Relaxed surfaces of Ac2O3 (P42/nmc)

Miller indices refer to the conventional cell with roughly a = 8.3 Å, c = 11.8 Å. A slab's termination, or an adsorbate's site, needn't be the most stable one. Unless it was free, the lattice is the bulk crystal's, which may come from another functional.

A (101) slab (32 Ac and 48 O atoms), relaxed in r2SCAN:
80
Lattice="8.3166 0 0 0 14.4056 0 0 0 28.108" pbc="T T F"
O 0 0.038 8.109
O 4.158 7.189 8.237
O 1.956 10.704 8.165
O 6.36 10.704 8.165
O 0 7.396 8.507
Ac 4.158 11.743 8.615
Ac 0 12.079 8.68
O 4.158 2.398 8.835
Ac 1.954 1.177 9.023
Ac 6.362 1.177 9.023
Ac 2.174 8.378 8.992
Ac 6.142 8.378 8.992
Ac 4.158 4.926 9.172
Ac 0 5.121 9.332
O 0 2.606 9.619
O 2.484 13.351 9.717
O 5.833 13.351 9.717
O 2.151 5.834 9.92
O 6.166 5.834 9.92
O 4.158 9.866 9.999
O 0 12.01 11.158
O 2.056 1.414 11.495
O 6.26 1.414 11.495
O 1.874 8.396 11.554
O 6.443 8.396 11.554
O 4.158 4.623 11.776
O 0 4.894 11.835
Ac 1.997 13.251 12.113
Ac 6.319 13.251 12.113
Ac 0 2.409 12.298
Ac 4.158 9.578 12.326
Ac 0 9.857 12.344
Ac 4.158 2.176 12.408
Ac 2.191 6.108 12.394
Ac 6.125 6.108 12.394
O 2.263 11.054 13.218
O 6.054 11.054 13.218
O 4.158 14.188 13.261
O 0 14.293 13.28
O 4.158 7.377 13.376
O 0 9.432 14.732
O 4.158 2.516 14.828
O 0 2.621 14.847
O 1.896 5.755 14.89
O 6.421 5.755 14.89
Ac 0 0.227 15.7
Ac 1.967 10.701 15.714
Ac 6.35 10.701 15.714
Ac 4.158 6.952 15.764
Ac 0 7.23 15.782
Ac 4.158 14.399 15.81
Ac 2.161 3.558 15.995
Ac 6.156 3.558 15.995
O 4.158 11.915 16.273
O 0 12.186 16.332
O 2.102 0.989 16.613
O 6.215 0.989 16.613
O 2.285 8.412 16.554
O 6.032 8.412 16.554
O 4.158 4.799 16.95
O 0 6.943 18.109
O 2.008 10.975 18.188
O 6.309 10.975 18.188
O 1.674 3.458 18.391
O 6.642 3.458 18.391
O 4.158 14.203 18.489
Ac 4.158 11.688 18.776
Ac 0 11.883 18.936
Ac 2.204 1.226 19.085
Ac 6.113 1.226 19.085
Ac 1.984 8.43 19.116
Ac 6.333 8.43 19.116
O 0 0.005 19.273
Ac 4.158 4.729 19.428
Ac 0 5.066 19.493
O 4.158 9.413 19.601
O 2.202 6.105 19.943
O 6.114 6.105 19.943
O 0 9.62 19.871
O 4.158 2.365 19.999

A (101) slab (32 Ac and 48 O atoms), relaxed in r2SCAN:
80
Lattice="8.3166 0 0 0 14.4056 0 0 0 28.0033" pbc="T T F"
O 0 2.578 7.916
O 1.947 13.194 8.184
O 6.37 13.194 8.184
O 1.99 6.188 8.325
O 6.327 6.188 8.325
O 4.158 9.492 8.521
O 0 9.664 8.625
Ac 0 0.253 8.739
Ac 4.158 14.31 8.716
Ac 1.9 3.742 8.866
Ac 6.417 3.742 8.866
Ac 4.158 7.02 8.92
Ac 2.168 10.895 8.877
Ac 6.148 10.895 8.877
Ac 0 7.24 9.079
O 2.366 1.46 9.74
O 5.95 1.46 9.74
O 4.158 4.562 9.831
O 4.158 12.281 9.858
O 0 4.59 10.112
O 0 14.277 11.196
O 4.158 7.364 11.342
O 1.918 10.639 11.32
O 6.398 10.639 11.32
O 0 7.488 11.542
Ac 1.969 1.155 12.229
Ac 6.347 1.155 12.229
Ac 4.158 11.799 12.178
Ac 0 12.088 12.192
Ac 4.158 4.853 12.379
Ac 2.187 8.36 12.481
Ac 6.13 8.36 12.481
Ac 0 5.036 12.599
O 4.158 2.359 12.818
O 0 2.537 12.875
O 2.303 13.25 13.067
O 6.014 13.25 13.067
O 2.175 5.909 13.165
O 6.142 5.909 13.165
O 4.158 9.698 13.419
O 0 11.912 14.585
O 1.984 1.296 14.838
O 6.333 1.296 14.838
O 1.855 8.36 14.936
O 6.461 8.36 14.936
O 4.158 4.668 15.128
O 0 4.846 15.185
Ac 4.158 2.169 15.405
Ac 1.971 13.25 15.522
Ac 6.345 13.25 15.522
Ac 0 2.352 15.624
Ac 2.189 6.049 15.774
Ac 6.127 6.049 15.774
Ac 4.158 9.522 15.812
Ac 0 9.811 15.825
O 4.158 14.122 16.462
O 2.24 10.971 16.683
O 6.077 10.971 16.683
O 0 14.246 16.662
O 4.158 7.333 16.807
O 4.158 2.615 17.891
O 0 9.329 18.145
O 0 2.643 18.172
O 1.792 5.744 18.264
O 6.525 5.744 18.264
Ac 4.158 14.37 18.924
Ac 0 0.184 19.083
Ac 2.258 3.462 19.137
Ac 6.058 3.462 19.137
Ac 1.99 10.716 19.126
Ac 6.327 10.716 19.126
Ac 4.158 6.952 19.264
Ac 0 7.3 19.287
O 4.158 11.947 19.378
O 0 12.118 19.483
O 2.168 1.017 19.678
O 6.148 1.017 19.678
O 2.212 8.416 19.82
O 6.105 8.416 19.82
O 4.158 4.626 20.087

A (100) slab (32 Ac and 48 O atoms), relaxed in r2SCAN:
80
Lattice="8.3166 0 0 0 11.7625 0 0 0 32.9878" pbc="T T F"
O 0 4.513 8.194
Ac 1.923 6.06 8.326
Ac 6.394 6.06 8.326
O 4.158 7.087 8.299
O 0 7.503 8.303
Ac 0 2.944 9.995
Ac 4.158 2.618 10.127
O 2.422 4.485 10.167
O 5.895 4.485 10.167
O 1.967 1.418 10.322
O 6.35 1.418 10.322
O 2.002 7.487 10.352
O 6.315 7.487 10.352
Ac 4.158 8.472 10.376
Ac 0 8.724 10.43
O 4.158 10.405 11.961
O 0 10.559 12.146
O 0 4.188 12.151
Ac 1.985 5.775 12.209
Ac 6.332 5.775 12.209
O 4.158 1.817 12.346
Ac 2.173 0.099 12.358
Ac 6.143 0.099 12.358
O 4.158 7.175 12.477
O 0 7.332 12.546
O 1.834 1.471 14.424
O 6.482 1.471 14.424
Ac 4.158 2.93 14.439
Ac 0 3.185 14.367
O 2.272 4.62 14.411
O 6.044 4.62 14.411
Ac 4.158 8.863 14.433
Ac 0 9.113 14.416
O 2.172 10.152 14.397
O 6.145 10.152 14.397
O 0 7.352 16.229
O 4.158 7.158 16.301
Ac 2.185 0.005 16.388
Ac 6.131 0.005 16.388
O 4.158 1.623 16.448
O 0 4.258 16.54
Ac 1.973 5.876 16.6
Ac 6.344 5.876 16.6
O 0 10.485 16.687
O 4.158 10.291 16.759
Ac 0 2.951 18.549
O 1.886 1.262 18.577
O 6.43 1.262 18.577
Ac 4.158 2.696 18.621
O 2.324 4.41 18.564
O 5.992 4.41 18.564
O 1.986 7.492 18.591
O 6.33 7.492 18.591
Ac 4.158 8.531 18.572
Ac 0 8.781 18.555
O 4.158 10.311 20.441
O 0 10.469 20.511
O 0 4.064 20.641
Ac 1.985 5.783 20.63
Ac 6.332 5.783 20.63
Ac 2.173 0.106 20.779
Ac 6.143 0.106 20.779
O 4.158 1.693 20.837
O 4.158 7.085 20.842
O 0 7.239 21.027
Ac 4.158 8.92 22.558
Ac 0 9.172 22.611
O 2.156 10.157 22.635
O 6.16 10.157 22.635
O 2.191 4.463 22.666
O 6.125 4.463 22.666
O 1.737 1.397 22.82
O 6.58 1.397 22.82
Ac 0 3.263 22.861
Ac 4.158 2.937 22.992
O 4.158 10.141 24.685
O 0 10.557 24.689
Ac 2.235 11.584 24.661
Ac 6.081 11.584 24.661
O 4.158 1.368 24.794

A (102) slab (48 Ac and 72 O atoms), relaxed in r2SCAN with the first 68 atoms held:
120
Lattice="8.3166 0 0 0 20.372 0 0 0 32.7693" pbc="T T F"
Ac 4.158 8.338 12.569
Ac 4.158 18.524 12.569
O 0 10.876 12.702
O 4.158 15.846 12.734
Ac 0 8.505 12.805
Ac 0 18.66 12.762
O 0 15.888 12.923
O 4.158 0.638 12.964
O 4.158 5.966 12.961
O 0 0.802 13.066
Ac 2.179 1.781 13.926
Ac 6.137 1.781 13.926
O 1.802 4.231 13.964
O 6.515 4.231 13.964
O 2.356 9.353 14.004
O 5.96 9.353 14.004
Ac 1.979 11.803 14.042
Ac 6.338 11.803 14.042
O 4.158 12.782 14.902
O 0 7.617 15.006
O 0 12.946 15.004
O 4.158 18.067 15.044
Ac 4.158 5.079 15.163
Ac 4.158 15.295 15.206
O 0 18.109 15.233
O 4.158 2.708 15.266
Ac 0 5.246 15.398
Ac 0 15.432 15.398
O 1.877 0.733 16.219
O 6.44 0.733 16.219
Ac 1.979 8.571 16.327
Ac 6.338 8.571 16.327
O 2.163 16.037 16.255
O 6.154 16.037 16.255
Ac 2.179 18.594 16.443
Ac 6.137 18.594 16.443
O 1.996 11.128 16.514
O 6.321 11.128 16.514
O 2.281 6.06 16.55
O 6.035 6.06 16.55
Ac 4.158 1.548 17.371
Ac 4.158 11.734 17.371
O 0 4.086 17.504
O 4.158 9.056 17.536
Ac 0 1.714 17.607
Ac 0 11.87 17.564
O 0 9.098 17.725
O 4.158 14.219 17.765
O 4.158 19.548 17.763
O 0 14.384 17.868
Ac 2.179 15.362 18.728
Ac 6.137 15.362 18.728
O 2.356 2.562 18.806
O 5.96 2.562 18.806
Ac 1.979 5.013 18.843
Ac 6.338 5.013 18.843
O 1.802 17.813 18.765
O 6.515 17.813 18.765
O 4.158 5.991 19.704
O 0 0.827 19.808
O 0 6.156 19.806
O 4.158 11.277 19.846
Ac 4.158 8.505 20.008
O 0 11.319 20.035
Ac 4.158 18.661 19.965
O 4.158 16.289 20.067
Ac 0 8.641 20.2
Ac 0 18.827 20.2
O 0 17.942 7.834
Ac 0 15.651 8.052
O 1.954 16.282 9.171
O 6.362 16.282 9.171
Ac 1.931 18.645 9.238
Ac 6.386 18.645 9.238
O 4.158 19.68 9.725
O 0 14.387 10.048
O 0 19.763 10.199
O 4.158 4.186 10.408
Ac 4.158 1.799 10.524
Ac 0 1.896 10.746
O 0 4.273 10.712
Ac 0 12.109 10.731
O 2.154 2.33 11.515
O 6.163 2.33 11.515
Ac 1.971 15.336 11.466
Ac 6.346 15.336 11.466
Ac 2.173 5.082 11.576
Ac 6.144 5.082 11.576
O 1.977 7.529 11.64
O 6.339 7.529 11.64
O 2.018 17.998 11.616
O 6.298 17.998 11.616
O 1.867 12.94 11.807
O 6.45 12.94 11.807
O 2.291 14.225 20.962
O 6.025 14.225 20.962
O 2.181 19.636 21.129
O 6.136 19.636 21.129
Ac 1.986 1.711 21.193
Ac 6.331 1.711 21.193
O 2.14 9.167 21.153
O 6.177 9.167 21.153
O 2.004 4.463 21.255
O 6.312 4.463 21.255
Ac 2.188 11.829 21.304
Ac 6.129 11.829 21.304
Ac 4.158 4.897 22.023
Ac 4.158 15.057 22.038
O 4.158 2.521 22.057
Ac 0 4.994 22.246
O 0 2.608 22.361
O 4.158 7.402 22.57
O 4.158 12.778 22.721
O 0 7.486 23.045
Ac 2.227 8.521 23.531
Ac 6.089 8.521 23.531
O 2.204 10.883 23.599
O 6.113 10.883 23.599
Ac 4.158 11.515 24.717
O 4.158 9.223 24.935

A (001) slab (16 Ac and 24 O atoms), relaxed in r2SCAN:
40
Lattice="8.3166 0 0 0 8.3166 0 0 0 27.5098" pbc="T T F"
Ac 4.158 4.158 8.098
Ac 4.158 0 8.296
O 4.158 2.139 9.14
O 4.158 6.178 9.14
O 2.195 4.158 9.344
O 6.122 4.158 9.344
O 2.293 0 9.627
O 6.023 0 9.627
Ac 2.154 2.179 10.798
Ac 6.163 2.179 10.798
Ac 2.154 6.137 10.798
Ac 6.163 6.137 10.798
O 0 1.867 12.086
O 0 6.45 12.086
O 4.158 1.855 12.24
O 4.158 6.462 12.24
O 2.122 4.158 12.443
O 6.194 4.158 12.443
Ac 0 4.158 13.551
Ac 4.158 4.158 13.691
Ac 0 0 13.819
Ac 4.158 0 13.958
O 2.036 0 15.067
O 6.281 0 15.067
O 0 2.303 15.27
O 0 6.013 15.27
O 4.158 2.291 15.424
O 4.158 6.025 15.424
Ac 2.004 1.979 16.712
Ac 6.312 1.979 16.712
Ac 2.004 6.338 16.712
Ac 6.312 6.338 16.712
O 1.865 4.158 17.883
O 6.452 4.158 17.883
O 1.964 0 18.166
O 6.353 0 18.166
O 0 2.019 18.369
O 0 6.297 18.369
Ac 0 4.158 19.214
Ac 0 0 19.412

A (101) slab (48 Ac and 72 O atoms), relaxed in r2SCAN with the first 50 atoms held:
120
Lattice="8.3166 0 0 0 14.4056 0 0 0 34.8987" pbc="T T F"
O 4.158 7.382 13.229
O 2.281 10.971 13.322
O 6.035 10.971 13.322
O 4.158 14.124 13.253
O 0 14.226 13.417
O 4.158 2.582 14.691
O 1.877 5.838 14.786
O 6.44 5.838 14.786
O 0 2.685 14.855
O 0 9.427 14.879
Ac 4.158 6.99 15.6
Ac 4.158 0.023 15.767
Ac 2.179 3.545 15.834
Ac 6.137 3.545 15.834
Ac 0 7.226 15.767
Ac 1.979 10.748 15.834
Ac 6.338 10.748 15.834
Ac 0 0.215 15.903
O 4.158 11.957 16.318
O 0 12.146 16.36
O 2.163 1.072 16.509
O 6.154 1.072 16.509
O 2.356 8.425 16.615
O 5.96 8.425 16.615
O 4.158 4.885 16.76
O 0 7.123 18.138
O 1.802 3.583 18.284
O 6.515 3.583 18.284
O 1.996 10.935 18.39
O 6.321 10.935 18.39
O 4.158 14.267 18.539
O 0 0.051 18.581
Ac 4.158 11.792 18.996
Ac 2.179 1.26 19.065
Ac 6.137 1.26 19.065
Ac 4.158 4.782 19.132
Ac 1.979 8.463 19.065
Ac 6.338 8.463 19.065
Ac 0 11.985 19.132
Ac 0 5.017 19.298
O 4.158 2.58 20.019
O 4.158 9.323 20.044
O 2.281 6.17 20.113
O 6.035 6.17 20.113
O 0 9.425 20.208
O 4.158 12.187 21.481
O 1.877 1.036 21.576
O 6.44 1.036 21.576
O 0 12.289 21.646
O 0 4.626 21.67
O 0 14.344 8.143
O 4.158 7.153 8.206
O 1.961 10.672 8.159
O 6.356 10.672 8.159
O 0 7.325 8.448
Ac 4.158 11.705 8.639
Ac 0 12.003 8.756
O 4.158 2.314 9.032
Ac 2.164 8.338 8.955
Ac 6.152 8.338 8.955
Ac 1.942 1.082 9.061
Ac 6.375 1.082 9.061
Ac 4.158 4.882 9.118
Ac 0 5.045 9.272
O 0 2.528 9.607
O 2.145 5.784 9.847
O 6.171 5.784 9.847
O 2.465 13.273 9.797
O 5.851 13.273 9.797
O 4.158 9.804 9.966
O 0 11.93 11.25
O 2.017 1.333 11.519
O 6.3 1.333 11.519
O 1.831 8.379 11.513
O 6.486 8.379 11.513
O 4.158 4.592 11.699
O 0 4.832 11.776
Ac 1.979 13.197 12.214
Ac 6.337 13.197 12.214
Ac 4.158 2.134 12.275
Ac 0 2.352 12.335
Ac 2.179 6.089 12.302
Ac 6.138 6.089 12.302
Ac 4.158 9.587 12.302
Ac 0 9.809 12.447
Ac 4.158 2.199 22.452
Ac 0 2.42 22.597
Ac 1.979 5.919 22.597
Ac 6.337 5.919 22.597
Ac 4.158 9.655 22.563
Ac 0 9.874 22.624
Ac 2.179 13.216 22.685
Ac 6.138 13.216 22.685
O 4.158 7.175 23.122
O 0 7.416 23.2
O 2.328 3.629 23.386
O 5.989 3.629 23.386
O 2.141 10.675 23.38
O 6.175 10.675 23.38
O 4.158 0.077 23.648
O 0 2.204 24.933
O 2.013 6.224 25.051
O 6.303 6.224 25.051
O 1.693 13.14 25.102
O 6.624 13.14 25.102
O 4.158 9.48 25.292
Ac 4.158 6.962 25.626
Ac 0 7.126 25.781
Ac 2.216 10.926 25.838
Ac 6.1 10.926 25.838
Ac 1.994 3.669 25.944
Ac 6.323 3.669 25.944
O 0 9.693 25.867
Ac 4.158 0.005 26.143
Ac 0 0.302 26.259
O 4.158 4.682 26.451
O 2.197 1.335 26.74
O 6.119 1.335 26.74
O 0 4.854 26.692
O 4.158 12.069 26.756
